Relaxed surfaces of CuCo11FO11 (C2/m)

Miller indices refer to the conventional cell with roughly a = 8.5 Å, b = 8.5 Å, c = 12.8 Å, beta = 90.1°. A slab's termination, or an adsorbate's site, needn't be the most stable one. Unless it was free, the lattice is the bulk crystal's, which may come from another functional.

A (001) slab with CO added as an adsorbate (1 C, 22 Co, 2 Cu, 2 F and 23 O atoms), relaxed in r2SCAN+U with the first 16 atoms held:
50
Lattice="-0.1366 6.0369 0 -6.0409 0 0 0 0 25.1316" pbc="T T F"
O -5.38 2.312 5.446
O -2.349 2.284 5.426
Co -3.836 0.802 5.477
Co -0.814 0.812 5.473
Co -3.907 3.797 5.482
Co -0.908 3.823 5.472
O -5.459 5.336 5.475
O -2.429 5.307 5.458
O -3.825 0.783 7.585
O -0.822 0.783 7.59
Co -5.366 2.288 7.583
Co -2.351 2.288 7.576
O -3.872 3.791 7.572
O -0.866 3.786 7.597
Co -5.434 5.303 7.569
Co -2.418 5.304 7.582
Co -3.815 0.77 9.72
Co -0.801 0.772 9.686
O -5.353 2.285 9.721
O -2.365 2.296 9.73
Co -3.883 3.782 9.721
Co -0.865 3.784 9.716
O -5.403 5.276 9.675
O -2.422 5.288 9.72
O -0.77 0.735 11.718
Co -5.427 5.285 11.772
O -3.819 0.748 11.884
Co -5.37 2.239 11.882
Co -2.321 2.266 11.863
O -3.911 3.786 11.906
O -0.84 3.785 11.894
Co -2.385 5.296 11.863
F -5.276 5.172 13.92
Co -3.728 0.778 13.997
O -2.415 2.368 13.979
Co -3.87 3.702 14.021
Co -0.88 3.758 14.042
O -2.338 5.338 13.993
Cu -0.859 0.769 14.063
O -5.446 2.141 14.066
O -3.545 0.776 16.103
Co -5.129 1.981 16.093
O -3.958 3.646 16.118
O -1.032 3.903 16.077
Co -2.595 5.191 16.063
Co -2.264 2.3 16.169
F -0.68 1.276 16.984
Cu -5.558 4.518 17.096
C -5.318 5.387 18.613
O -5.174 5.96 19.586

A (001) slab (22 Co, 2 Cu, 2 F and 22 O atoms), relaxed in r2SCAN+U with the first 16 atoms held:
48
Lattice="-0.1366 6.0369 0 -6.0409 0 0 0 0 25.1316" pbc="T T F"
O -5.38 2.312 5.446
O -2.349 2.284 5.426
Co -3.836 0.802 5.477
Co -0.814 0.812 5.473
Co -3.907 3.797 5.482
Co -0.908 3.823 5.472
O -5.459 5.336 5.475
O -2.429 5.307 5.458
O -3.825 0.783 7.585
O -0.822 0.783 7.59
Co -5.366 2.288 7.583
Co -2.351 2.288 7.576
O -3.872 3.791 7.572
O -0.866 3.786 7.597
Co -5.434 5.303 7.569
Co -2.418 5.304 7.582
Co -3.815 0.769 9.72
Co -0.801 0.772 9.685
O -5.352 2.286 9.721
O -2.364 2.296 9.73
Co -3.882 3.782 9.722
Co -0.865 3.784 9.717
O -5.404 5.276 9.675
O -2.422 5.286 9.719
O -0.769 0.736 11.717
Co -5.422 5.274 11.77
O -3.817 0.741 11.879
Co -5.366 2.244 11.881
Co -2.329 2.276 11.859
O -3.908 3.783 11.917
O -0.841 3.786 11.899
Co -2.383 5.288 11.866
F -5.277 5.166 13.91
Co -3.704 0.779 13.975
Cu -0.848 0.792 13.978
O -2.415 2.368 13.97
O -2.307 5.354 14.005
O -5.437 2.149 14.055
Co -3.85 3.721 14.079
Co -0.917 3.76 14.072
Co -5.449 1.509 16.013
O -3.672 0.804 16.075
O -3.712 3.827 16.159
O -1.15 3.832 16.176
Co -2.477 5.362 16.18
Co -2.435 2.325 16.252
Cu -5.449 3.903 16.487
F -1.013 0.864 16.949
